Relaxed surfaces of Sn3As2Te2S4 (R-3m)

Miller indices refer to the conventional cell with roughly a = 4.0 Å, c = 60.3 Å. A slab's termination, or an adsorbate's site, needn't be the most stable one. Unless it was free, the lattice is the bulk crystal's, which may come from another functional.

A (0 1 -1 11) slab (6 As, 12 S, 9 Sn and 6 Te atoms), relaxed in r2SCAN+rVV10 with the first 11 atoms held:
33
Lattice="3.9988 0 0 1.9994 23.4126 0 0 0 20.8733" pbc="T T F"
Te 3.999 14.673 10.049
As 1.999 12.725 10.166
S 3.999 10.754 10.267
Sn 1.999 4.631 10.437
S 3.999 6.688 10.391
Sn 1.999 8.77 10.36
Sn 1.999 0.492 10.513
S 3.999 2.573 10.482
S 1.999 21.92 10.606
As 3.999 19.949 10.707
Te 1.999 18.001 10.824
Sn 3.998 10.603 6.953
Te 2.001 16.442 7.073
As 4 14.671 7.391
Sn 4.001 6.532 7.56
S 2 8.859 7.647
Sn 3.997 2.376 7.652
S 2.002 4.76 7.69
Te 4.001 20.018 7.717
S 2 0.647 7.752
S 2.002 12.379 7.852
As 1.999 21.789 8.21
As 3.999 10.885 12.664
S 3.996 20.296 13.021
S 1.998 8.614 13.121
S 1.998 0.403 13.227
S 1.996 4.502 13.184
Sn 4.001 6.886 13.222
Te 1.997 12.656 13.157
Sn 3.996 2.73 13.313
As 1.999 18.003 13.482
Te 3.997 16.232 13.8
Sn 2 22.071 13.921

A (0 1 -1 11) slab (6 As, 12 S, 9 Sn and 6 Te atoms), relaxed in r2SCAN+rVV10 with the first 19 atoms held:
33
Lattice="3.9988 0 0 1.9994 23.4126 0 0 0 20.8733" pbc="T T F"
Sn 3.998 10.603 5.703
Te 2.001 16.442 5.823
As 4 14.671 6.141
Sn 4.001 6.532 6.31
Sn 3.997 2.376 6.402
S 2.002 4.76 6.44
S 2 8.859 6.397
S 2 0.647 6.502
Te 4.001 20.018 6.467
S 2.002 12.379 6.602
As 1.999 21.789 6.96
Te 3.999 14.673 8.799
As 1.999 12.725 8.916
S 3.999 10.754 9.017
S 3.999 6.688 9.141
Sn 1.999 8.77 9.11
S 3.999 2.573 9.232
Sn 1.999 4.631 9.187
Sn 1.999 0.492 9.263
S 1.995 21.879 9.247
Te 1.991 17.956 9.53
As 3.994 19.917 9.696
As 4.001 10.886 11.411
S 1.996 8.611 11.886
Te 1.998 12.651 11.911
S 3.992 20.224 11.931
S 1.996 0.315 12.016
S 1.995 4.483 11.959
Sn 4.001 6.894 11.969
Sn 3.997 2.738 12.054
As 1.993 17.823 12.195
Te 3.992 16.066 12.515
Sn 1.997 22.093 12.809

A (0 1 -1 11) slab with H added as an adsorbate (12 As, 1 H, 24 S, 18 Sn and 12 Te atoms), relaxed in r2SCAN+rVV10 with the first 38 atoms held:
67
Lattice="7.9975 0 0 1.9994 23.4126 0 0 0 20.8733" pbc="T T F"
Sn 3.998 10.603 5.703
Sn 7.997 10.603 5.703
Te 2.001 16.442 5.823
Te 6 16.442 5.823
As 4 14.671 6.141
As 7.998 14.671 6.141
Sn 4.001 6.532 6.31
Sn 8 6.532 6.31
Sn 3.997 2.376 6.402
Sn 7.996 2.376 6.402
S 2.002 4.76 6.44
S 6.001 4.76 6.44
S 2 8.859 6.397
S 5.999 8.859 6.397
S 2 0.647 6.502
S 5.999 0.647 6.502
Te 4.001 20.018 6.467
Te 7.999 20.018 6.467
S 2.002 12.379 6.602
S 6.001 12.379 6.602
As 1.999 21.789 6.96
As 5.998 21.789 6.96
Te 3.999 14.673 8.799
Te 7.998 14.673 8.799
As 1.999 12.725 8.916
As 5.998 12.725 8.916
S 3.999 10.754 9.017
S 7.998 10.754 9.017
S 3.999 6.688 9.141
S 7.998 6.688 9.141
Sn 1.999 8.77 9.11
Sn 5.998 8.77 9.11
S 3.999 2.573 9.232
S 7.998 2.573 9.232
Sn 1.999 4.631 9.187
Sn 5.998 4.631 9.187
Sn 1.999 0.492 9.263
Sn 5.998 0.492 9.263
S 1.994 21.892 9.25
S 5.996 21.89 9.248
Te 1.994 17.93 9.524
Te 5.991 17.931 9.524
As 3.995 19.885 9.697
As 7.995 19.885 9.697
As 7.996 10.937 11.429
S 2.008 4.441 11.929
S 5.996 4.442 11.93
S 1.984 8.618 11.909
S 6.004 8.616 11.909
S 3.993 20.189 11.931
S 7.992 20.186 11.932
S 1.991 0.276 11.997
S 5.996 0.274 11.995
Sn 3.996 6.938 11.979
Sn 7.996 6.919 12.006
Te 1.915 12.758 12.009
Te 6.077 12.759 12.013
Sn 4.004 2.717 12.06
Sn 8.001 2.721 12.059
As 3.998 11.05 12.182
As 1.995 17.796 12.197
As 5.991 17.798 12.197
Te 3.994 16.05 12.559
Te 7.992 16.055 12.559
Sn 1.999 22.066 12.797
Sn 5.996 22.066 12.792
H 3.997 11.217 13.718

A (0 1 -1 11) slab with H added as an adsorbate (12 As, 1 H, 24 S, 18 Sn and 12 Te atoms), relaxed in r2SCAN+rVV10 with the first 38 atoms held:
67
Lattice="7.9975 0 0 1.9994 23.4126 0 0 0 20.8733" pbc="T T F"
Sn 3.998 10.603 5.703
Sn 7.997 10.603 5.703
Te 2.001 16.442 5.823
Te 6 16.442 5.823
As 4 14.671 6.141
As 7.998 14.671 6.141
Sn 4.001 6.532 6.31
Sn 8 6.532 6.31
Sn 3.997 2.376 6.402
Sn 7.996 2.376 6.402
S 2.002 4.76 6.44
S 6.001 4.76 6.44
S 2 8.859 6.397
S 5.999 8.859 6.397
S 2 0.647 6.502
S 5.999 0.647 6.502
Te 4.001 20.018 6.467
Te 7.999 20.018 6.467
S 2.002 12.379 6.602
S 6.001 12.379 6.602
As 1.999 21.789 6.96
As 5.998 21.789 6.96
Te 3.999 14.673 8.799
Te 7.998 14.673 8.799
As 1.999 12.725 8.916
As 5.998 12.725 8.916
S 3.999 10.754 9.017
S 7.998 10.754 9.017
S 3.999 6.688 9.141
S 7.998 6.688 9.141
Sn 1.999 8.77 9.11
Sn 5.998 8.77 9.11
S 3.999 2.573 9.232
S 7.998 2.573 9.232
Sn 1.999 4.631 9.187
Sn 5.998 4.631 9.187
Sn 1.999 0.492 9.263
Sn 5.998 0.492 9.263
S 1.973 21.921 9.212
S 5.964 21.965 9.217
Te 1.873 17.991 9.582
Te 5.891 17.968 9.579
As 7.867 19.929 9.827
As 3.888 19.862 9.887
H 9.89 22.312 11.436
As 4.147 10.74 11.462
As 8.031 11.072 11.468
S 5.653 8.98 11.835
S 1.771 4.864 11.914
S 1.998 8.556 11.899
Te 5.951 12.696 11.904
Te 1.87 12.868 11.896
Sn 8.092 2.748 12.016
S 6.111 4.321 11.954
Sn 8.086 6.778 11.961
Sn 3.954 6.927 11.989
S 7.821 20.181 12.039
S 4.571 23.395 12.044
S 5.911 0.699 12.094
Sn 4.122 2.51 12.118
S 3.91 19.902 12.123
As 1.923 17.704 12.244
As 5.941 17.706 12.24
Te 7.911 15.896 12.447
Te 3.91 15.958 12.516
Sn 2.586 21.993 13.013
Sn 6.513 22.219 13.187

A (0 1 -1 11) slab with H added as an adsorbate (12 As, 1 H, 24 S, 18 Sn and 12 Te atoms), relaxed in r2SCAN+rVV10 with the first 38 atoms held:
67
Lattice="7.9975 0 0 1.9994 23.4126 0 0 0 20.8733" pbc="T T F"
Sn 3.998 10.603 5.703
Sn 7.997 10.603 5.703
Te 2.001 16.442 5.823
Te 6 16.442 5.823
As 4 14.671 6.141
As 7.998 14.671 6.141
Sn 4.001 6.532 6.31
Sn 8 6.532 6.31
Sn 3.997 2.376 6.402
Sn 7.996 2.376 6.402
S 2.002 4.76 6.44
S 6.001 4.76 6.44
S 2 8.859 6.397
S 5.999 8.859 6.397
S 2 0.647 6.502
S 5.999 0.647 6.502
Te 4.001 20.018 6.467
Te 7.999 20.018 6.467
S 2.002 12.379 6.602
S 6.001 12.379 6.602
As 1.999 21.789 6.96
As 5.998 21.789 6.96
Te 3.999 14.673 8.799
Te 7.998 14.673 8.799
As 1.999 12.725 8.916
As 5.998 12.725 8.916
S 3.999 10.754 9.017
S 7.998 10.754 9.017
S 3.999 6.688 9.141
S 7.998 6.688 9.141
Sn 1.999 8.77 9.11
Sn 5.998 8.77 9.11
S 3.999 2.573 9.232
S 7.998 2.573 9.232
Sn 1.999 4.631 9.187
Sn 5.998 4.631 9.187
Sn 1.999 0.492 9.263
Sn 5.998 0.492 9.263
S 1.979 22.025 9.178
S 5.989 21.977 9.208
Te 5.911 17.933 9.874
As 7.765 19.833 9.992
Te 2.036 18.157 10.065
As 3.571 20.233 10.998
As 3.97 10.98 11.443
As 7.875 10.713 11.455
H 2.201 20.812 11.532
S 6.368 8.909 11.849
S 2.351 4.755 11.95
S 2.037 8.471 11.949
Te 6.035 12.609 11.923
Te 2.122 12.768 11.921
Sn 7.94 2.441 12.026
Sn 3.96 2.682 12.006
S 6.041 4.158 12.047
Sn 3.943 6.755 11.952
Sn 8.034 6.895 11.974
S 6.377 0.43 12.064
S 4.141 22.959 12.134
S 7.67 20.286 12.218
As 6.056 17.446 12.448
Te 4.052 15.642 12.534
Te 8.034 15.508 12.589
As 1.963 17.29 12.607
S 4.089 19.514 13.092
Sn 9.866 22.076 13.182
Sn 5.72 21.484 13.515

A (0 1 -1 11) slab (12 As, 24 S, 18 Sn and 12 Te atoms), relaxed in r2SCAN+rVV10 with the first 38 atoms held:
66
Lattice="7.9975 0 0 1.9994 23.4126 0 0 0 20.8733" pbc="T T F"
Sn 3.998 10.603 5.703
Sn 7.997 10.603 5.703
Te 2.001 16.442 5.823
Te 6 16.442 5.823
As 4 14.671 6.141
As 7.998 14.671 6.141
Sn 4.001 6.532 6.31
Sn 8 6.532 6.31
Sn 3.997 2.376 6.402
Sn 7.996 2.376 6.402
S 2.002 4.76 6.44
S 6.001 4.76 6.44
S 2 8.859 6.397
S 5.999 8.859 6.397
S 2 0.647 6.502
S 5.999 0.647 6.502
Te 4.001 20.018 6.467
Te 7.999 20.018 6.467
S 2.002 12.379 6.602
S 6.001 12.379 6.602
As 1.999 21.789 6.96
As 5.998 21.789 6.96
Te 3.999 14.673 8.799
Te 7.998 14.673 8.799
As 1.999 12.725 8.916
As 5.998 12.725 8.916
S 3.999 10.754 9.017
S 7.998 10.754 9.017
S 3.999 6.688 9.141
S 7.998 6.688 9.141
Sn 1.999 8.77 9.11
Sn 5.998 8.77 9.11
S 3.999 2.573 9.232
S 7.998 2.573 9.232
Sn 1.999 4.631 9.187
Sn 5.998 4.631 9.187
Sn 1.999 0.492 9.263
Sn 5.998 0.492 9.263
S 1.995 21.881 9.248
S 5.994 21.88 9.248
Te 1.991 17.96 9.534
Te 5.99 17.96 9.533
As 3.994 19.918 9.695
As 7.993 19.918 9.695
As 4 10.885 11.409
As 8 10.887 11.414
S 1.994 8.609 11.881
S 5.997 8.609 11.88
Te 1.998 12.649 11.911
Te 5.997 12.648 11.911
S 3.992 20.229 11.93
S 7.99 20.231 11.929
S 1.995 0.314 12.013
S 5.996 0.314 12.012
S 1.998 4.479 11.956
S 5.992 4.479 11.957
Sn 4.001 6.894 11.969
Sn 7.999 6.894 11.971
Sn 3.997 2.732 12.053
Sn 7.997 2.733 12.052
As 1.993 17.81 12.198
As 5.992 17.809 12.197
Te 3.992 16.05 12.514
Te 7.991 16.051 12.517
Sn 1.997 22.088 12.795
Sn 5.996 22.086 12.794
